Relaxed structures from a DFT study of NH3 adsorbed on Ru(10-15) precovered with 8.9 O per nm²

They can include metastable forms and reference structures, such as a clean host or a free molecule. Learned potentials proposed many of the starting structures, and made any amorphous part.

A slab (H3NO12Ru80), relaxed in rev-vdW-DF2 with the first 40 atoms held:
96
Lattice="12.5651 0 0 -1.1695 10.7792 0 0 0 22.5" pbc="T T F"
Ru 6.883 0.747 6
Ru 6.591 3.442 6
Ru 6.299 6.136 6
Ru 6.006 8.831 6
Ru 0.308 0.034 6.134
Ru 0.016 2.728 6.134
Ru -0.276 5.423 6.134
Ru -0.569 8.118 6.134
Ru 4.544 1.856 6.804
Ru 4.252 4.551 6.804
Ru 3.96 7.246 6.804
Ru 3.667 9.941 6.804
Ru 10.535 1.143 6.937
Ru 10.242 3.838 6.937
Ru 9.95 6.533 6.937
Ru 9.657 9.227 6.937
Ru 2.498 0.271 7.607
Ru 2.205 2.966 7.607
Ru 1.913 5.661 7.607
Ru 1.621 8.355 7.607
Ru 8.196 2.252 7.741
Ru 7.903 4.947 7.741
Ru 7.611 7.642 7.741
Ru 7.318 10.337 7.741
Ru 0.159 1.381 8.411
Ru -0.134 4.075 8.411
Ru -0.426 6.77 8.411
Ru -0.718 9.465 8.411
Ru 6.149 0.667 8.544
Ru 5.857 3.362 8.544
Ru 5.564 6.057 8.544
Ru 5.272 8.752 8.544
Ru 10.385 2.49 9.214
Ru 10.092 5.185 9.214
Ru 9.8 7.88 9.214
Ru 9.508 10.574 9.214
Ru 3.81 1.777 9.348
Ru 3.518 4.471 9.348
Ru 3.225 7.166 9.348
Ru 2.933 9.861 9.348
Ru 8.335 0.909 9.997
Ru 8.045 3.601 10.007
Ru 7.75 6.287 10
Ru 7.473 8.989 10.015
Ru 1.775 0.195 10.117
Ru 1.488 2.882 10.128
Ru 1.194 5.589 10.127
Ru 0.899 8.276 10.118
Ru 5.983 2.013 10.807
Ru 5.679 4.706 10.813
Ru 5.395 7.402 10.807
Ru 5.104 10.097 10.807
Ru 11.963 1.308 10.915
Ru 11.674 3.993 10.943
Ru 11.382 6.678 10.914
Ru 11.109 9.385 10.95
Ru 3.935 0.434 11.589
Ru 3.631 3.116 11.599
Ru 3.336 5.822 11.599
Ru 3.06 8.506 11.586
Ru 9.701 2.416 11.843
Ru 9.409 5.111 11.843
Ru 9.101 7.799 11.825
Ru 8.805 10.5 11.825
Ru 1.622 1.497 12.34
Ru 1.402 4.242 12.347
Ru 1.03 6.97 12.34
Ru 0.8 9.63 12.351
Ru 7.499 0.814 12.512
Ru 7.196 3.509 12.515
Ru 6.909 6.202 12.511
Ru 6.602 8.895 12.52
O 9.324 1.01 13.241
Ru 11.979 2.652 13.184
O 9.017 3.705 13.243
Ru 11.684 5.37 13.184
O 8.735 6.402 13.239
Ru 11.351 8.12 13.201
O 8.413 9.09 13.226
Ru 11.074 10.674 13.201
Ru 5.272 1.941 13.346
Ru 4.688 7.319 13.349
Ru 4.418 10.025 13.339
Ru 4.986 4.631 13.354
O 0.675 1.395 14.11
O 0.406 4.135 14.07
O 0.081 6.868 14.109
N 1.377 9.693 14.453
O 11.19 9.394 14.635
O 5.095 0.548 14.667
O 4.954 3.258 14.692
O 4.652 5.963 14.692
O 4.211 8.644 14.664
H 2.023 8.934 14.712
H 1.854 10.568 14.711
H 0.512 9.603 15.013

A slab (H3NO12Ru80), relaxed in rev-vdW-DF2 with the first 40 atoms held:
96
Lattice="12.5651 0 0 -1.1695 10.7792 0 0 0 22.5" pbc="T T F"
Ru 6.883 0.747 6
Ru 6.591 3.442 6
Ru 6.299 6.136 6
Ru 6.006 8.831 6
Ru 0.308 0.034 6.134
Ru 0.016 2.728 6.134
Ru -0.276 5.423 6.134
Ru -0.569 8.118 6.134
Ru 4.544 1.856 6.804
Ru 4.252 4.551 6.804
Ru 3.96 7.246 6.804
Ru 3.667 9.941 6.804
Ru 10.535 1.143 6.937
Ru 10.242 3.838 6.937
Ru 9.95 6.533 6.937
Ru 9.657 9.227 6.937
Ru 2.498 0.271 7.607
Ru 2.205 2.966 7.607
Ru 1.913 5.661 7.607
Ru 1.621 8.355 7.607
Ru 8.196 2.252 7.741
Ru 7.903 4.947 7.741
Ru 7.611 7.642 7.741
Ru 7.318 10.337 7.741
Ru 0.159 1.381 8.411
Ru -0.134 4.075 8.411
Ru -0.426 6.77 8.411
Ru -0.718 9.465 8.411
Ru 6.149 0.667 8.544
Ru 5.857 3.362 8.544
Ru 5.564 6.057 8.544
Ru 5.272 8.752 8.544
Ru 10.385 2.49 9.214
Ru 10.092 5.185 9.214
Ru 9.8 7.88 9.214
Ru 9.508 10.574 9.214
Ru 3.81 1.777 9.348
Ru 3.518 4.471 9.348
Ru 3.225 7.166 9.348
Ru 2.933 9.861 9.348
Ru 8.34 0.904 10.007
Ru 8.05 3.599 10.008
Ru 7.754 6.294 10.006
Ru 7.464 8.989 10.005
Ru 1.78 0.196 10.119
Ru 1.487 2.888 10.12
Ru 1.196 5.581 10.118
Ru 0.903 8.278 10.121
Ru 5.978 2.014 10.802
Ru 5.688 4.708 10.803
Ru 5.397 7.4 10.805
Ru 5.102 10.099 10.804
Ru 11.978 1.315 10.948
Ru 11.688 3.98 10.948
Ru 11.384 6.694 10.935
Ru 11.093 9.377 10.935
Ru 3.93 0.426 11.594
Ru 3.633 3.122 11.602
Ru 3.346 5.817 11.594
Ru 3.052 8.511 11.597
Ru 9.695 2.414 11.85
Ru 9.4 5.112 11.847
Ru 9.106 7.804 11.846
Ru 8.816 10.496 11.846
Ru 1.7 1.546 12.336
Ru 1.408 4.244 12.335
Ru 1.116 6.931 12.333
Ru 0.824 9.638 12.334
Ru 7.481 0.813 12.509
Ru 7.185 3.507 12.508
Ru 6.901 6.2 12.514
Ru 6.61 8.898 12.512
Ru 11.969 2.662 13.222
Ru 11.69 5.366 13.157
O 8.719 6.399 13.249
Ru 11.387 8.052 13.164
O 8.427 9.094 13.249
Ru 11.105 10.74 13.155
O 9.293 1.004 13.253
O 8.993 3.707 13.26
Ru 5.287 1.936 13.355
Ru 4.994 4.633 13.354
Ru 4.7 7.328 13.353
Ru 4.409 10.02 13.354
O 0.727 1.415 14.07
O 0.434 4.162 14.07
O 0.107 6.832 14.062
O -0.185 9.519 14.06
O 5.259 0.572 14.697
O 4.976 3.267 14.699
O 4.672 5.96 14.696
O 4.379 8.656 14.697
H 9.959 3.042 14.928
N 10.869 2.587 15.083
H 10.699 1.624 15.388
H 11.394 3.084 15.81

A slab (H3NO12Ru80), relaxed in rev-vdW-DF2 with the first 40 atoms held:
96
Lattice="12.5651 0 0 -1.1695 10.7792 0 0 0 22.5" pbc="T T F"
Ru 6.883 0.747 6
Ru 6.591 3.442 6
Ru 6.299 6.136 6
Ru 6.006 8.831 6
Ru 0.308 0.034 6.134
Ru 0.016 2.728 6.134
Ru -0.276 5.423 6.134
Ru -0.569 8.118 6.134
Ru 4.544 1.856 6.804
Ru 4.252 4.551 6.804
Ru 3.96 7.246 6.804
Ru 3.667 9.941 6.804
Ru 10.535 1.143 6.937
Ru 10.242 3.838 6.937
Ru 9.95 6.533 6.937
Ru 9.657 9.227 6.937
Ru 2.498 0.271 7.607
Ru 2.205 2.966 7.607
Ru 1.913 5.661 7.607
Ru 1.621 8.355 7.607
Ru 8.196 2.252 7.741
Ru 7.903 4.947 7.741
Ru 7.611 7.642 7.741
Ru 7.318 10.337 7.741
Ru 0.159 1.381 8.411
Ru -0.134 4.075 8.411
Ru -0.426 6.77 8.411
Ru -0.718 9.465 8.411
Ru 6.149 0.667 8.544
Ru 5.857 3.362 8.544
Ru 5.564 6.057 8.544
Ru 5.272 8.752 8.544
Ru 10.385 2.49 9.214
Ru 10.092 5.185 9.214
Ru 9.8 7.88 9.214
Ru 9.508 10.574 9.214
Ru 3.81 1.777 9.348
Ru 3.518 4.471 9.348
Ru 3.225 7.166 9.348
Ru 2.933 9.861 9.348
Ru 8.34 0.904 10.007
Ru 8.05 3.599 10.008
Ru 7.754 6.294 10.006
Ru 7.464 8.989 10.005
Ru 1.78 0.196 10.119
Ru 1.487 2.888 10.12
Ru 1.196 5.581 10.118
Ru 0.903 8.278 10.121
Ru 5.978 2.014 10.802
Ru 5.688 4.708 10.803
Ru 5.397 7.4 10.805
Ru 5.102 10.099 10.804
Ru 11.978 1.315 10.948
Ru 11.688 3.98 10.948
Ru 11.384 6.694 10.935
Ru 11.093 9.377 10.935
Ru 3.93 0.426 11.594
Ru 3.633 3.122 11.602
Ru 3.345 5.817 11.594
Ru 3.052 8.511 11.597
Ru 9.4 5.112 11.847
Ru 9.106 7.804 11.845
Ru 8.815 10.496 11.846
Ru 9.695 2.414 11.85
Ru 1.7 1.546 12.337
Ru 1.408 4.244 12.335
Ru 1.117 6.931 12.334
Ru 0.824 9.638 12.334
Ru 7.48 0.813 12.509
Ru 7.185 3.507 12.508
Ru 6.901 6.2 12.515
Ru 6.609 8.898 12.513
Ru 11.969 2.662 13.222
Ru 11.69 5.366 13.157
O 8.719 6.399 13.249
Ru 11.387 8.052 13.164
O 8.426 9.094 13.249
Ru 11.105 10.74 13.155
O 9.292 1.003 13.253
O 8.994 3.708 13.26
Ru 5.286 1.936 13.355
Ru 4.993 4.633 13.354
Ru 4.7 7.328 13.353
Ru 4.409 10.02 13.354
O 0.727 1.416 14.07
O 0.433 4.161 14.071
O 0.107 6.832 14.062
O -0.185 9.519 14.06
O 5.257 0.571 14.697
O 4.974 3.267 14.699
O 4.671 5.96 14.696
O 4.378 8.656 14.697
H 9.978 3.085 14.938
N 10.864 2.581 15.08
H 10.642 1.618 15.347
H 11.41 3.024 15.826

A slab (O12Ru80), relaxed in rev-vdW-DF2 with the first 40 atoms held:
92
Lattice="12.5651 0 0 -1.1695 10.7792 0 0 0 22.5" pbc="T T F"
Ru 6.883 0.747 6
Ru 6.591 3.442 6
Ru 6.299 6.136 6
Ru 6.006 8.831 6
Ru 0.308 0.034 6.134
Ru 0.016 2.728 6.134
Ru -0.276 5.423 6.134
Ru -0.569 8.118 6.134
Ru 4.544 1.856 6.804
Ru 4.252 4.551 6.804
Ru 3.96 7.246 6.804
Ru 3.667 9.941 6.804
Ru 10.535 1.143 6.937
Ru 10.242 3.838 6.937
Ru 9.95 6.533 6.937
Ru 9.657 9.227 6.937
Ru 2.498 0.271 7.607
Ru 2.205 2.966 7.607
Ru 1.913 5.661 7.607
Ru 1.621 8.355 7.607
Ru 8.196 2.252 7.741
Ru 7.903 4.947 7.741
Ru 7.611 7.642 7.741
Ru 7.318 10.337 7.741
Ru 0.159 1.381 8.411
Ru -0.134 4.075 8.411
Ru -0.426 6.77 8.411
Ru -0.718 9.465 8.411
Ru 6.149 0.667 8.544
Ru 5.857 3.362 8.544
Ru 5.564 6.057 8.544
Ru 5.272 8.752 8.544
Ru 10.385 2.49 9.214
Ru 10.092 5.185 9.214
Ru 9.8 7.88 9.214
Ru 9.508 10.574 9.214
Ru 3.81 1.777 9.348
Ru 3.518 4.471 9.348
Ru 3.225 7.166 9.348
Ru 2.933 9.861 9.348
Ru 8.336 0.907 10.002
Ru 8.045 3.6 10.007
Ru 7.751 6.289 10.002
Ru 7.474 8.99 10.021
Ru 1.769 0.199 10.107
Ru 1.488 2.88 10.129
Ru 1.193 5.591 10.128
Ru 0.893 8.271 10.107
Ru 5.984 2.011 10.807
Ru 5.68 4.707 10.813
Ru 5.397 7.405 10.809
Ru 5.101 10.097 10.812
Ru 11.967 1.308 10.916
Ru 11.678 3.993 10.944
Ru 11.385 6.679 10.915
Ru 11.109 9.385 10.95
Ru 3.925 0.442 11.597
Ru 3.634 3.116 11.597
Ru 3.339 5.823 11.597
Ru 3.051 8.497 11.595
Ru 9.702 2.416 11.841
Ru 9.41 5.11 11.841
Ru 9.111 7.802 11.827
Ru 8.817 10.499 11.827
Ru 1.407 4.243 12.346
Ru 0.805 9.631 12.27
Ru 1.64 1.494 12.354
Ru 1.047 6.977 12.355
Ru 7.493 0.812 12.519
Ru 7.195 3.509 12.518
Ru 6.909 6.203 12.515
Ru 6.595 8.897 12.531
O 9.322 1.009 13.235
Ru 11.98 2.652 13.184
O 9.016 3.705 13.241
Ru 11.685 5.369 13.183
O 8.736 6.403 13.236
Ru 11.389 8.132 13.216
O 8.412 9.091 13.223
Ru 11.116 10.671 13.216
Ru 5.285 1.941 13.355
Ru 4.993 4.632 13.355
Ru 4.7 7.319 13.357
Ru 4.4 10.023 13.353
O 0.683 1.42 14.107
O 0.411 4.135 14.062
O 0.094 6.846 14.105
O 11.251 9.4 14.632
O 5.242 0.569 14.691
O 4.978 3.265 14.697
O 4.677 5.96 14.699
O 4.361 8.655 14.688
